Relaxed structures: Pm-3m FeCo(110) on Pm-3m NiAl(110)

1 cell of FeCo(110) on 1 of NiAl(110), with [001] along [001]; the film is strained by +1.0% and +1.0% in the plane and −1.1% along its normal. The learned potential PET-MAD placed the film on the substrate, for up to three pairs of terminations. DFT then relaxed up to 6 Å on each side of the interface, with the rest of the substrate held and the rest of the film rigid, and the same atoms of each slab alone.

The interface (6 Al, 6 Co, 6 Fe and 6 Ni atoms), relaxed in r2SCAN+rVV10:
24
Lattice="2.8572 0 0 0 4.0408 0 0 0 35.84" pbc="T T F"
Al 1.428 0.004 6.909
Ni 0 2.023 7.047
Al 1.428 2.02 8.97
Ni 2.856 4.04 9.024
Al 1.428 0 11.001
Ni 0 2.02 10.992
Al 1.429 2.019 13.022
Ni 0 4.04 13.021
Ni 0 2.018 15.045
Al 1.429 4.039 15.044
Al 1.429 2.018 17.064
Ni 0 4.038 17.076
Co 0 2.018 19.103
Fe 1.429 4.039 19.086
Fe 1.429 2.018 21.077
Co 0 4.039 21.067
Co 0 2.018 23.059
Fe 1.429 4.039 23.065
Fe 1.429 2.018 25.049
Co 0 4.039 25.049
Co 0 2.018 27.025
Fe 1.429 4.039 27.025
Fe 1.429 2.018 29.002
Co 0 4.039 29.002

The slab of Pm-3m NiAl(110) alone (6 Al and 6 Ni atoms), relaxed in r2SCAN+rVV10:
12
Lattice="2.8572 0 0 0 4.0408 0 0 0 24" pbc="T T F"
Al 1.428 0.004 6.905
Ni 0 2.023 7.043
Al 1.428 2.02 8.965
Ni 2.856 4.04 9.019
Al 1.428 0 10.997
Ni 0 2.02 10.988
Ni 0 0.001 13.029
Al 1.428 2.021 13.011
Al 1.428 0.001 15.035
Ni 0 2.022 15.014
Ni 0 0.002 16.937
Al 1.429 2.023 17.13

The strained slab of Pm-3m FeCo(110) alone (6 Co and 6 Fe atoms), relaxed in r2SCAN+rVV10:
12
Lattice="2.8572 0 0 0 4.0408 0 0 0 23.04" pbc="T T F"
Fe 1.43 4.038 6.561
Co 0.001 2.018 6.66
Fe 1.43 2.019 8.529
Co 0.001 4.04 8.554
Co 0.001 2.016 10.537
Fe 1.43 4.037 10.53
Fe 1.43 2.017 12.508
Co 0.001 4.037 12.508
Co 0.001 2.017 14.485
Fe 1.43 4.037 14.485
Fe 1.43 2.017 16.462
Co 0.001 4.037 16.462
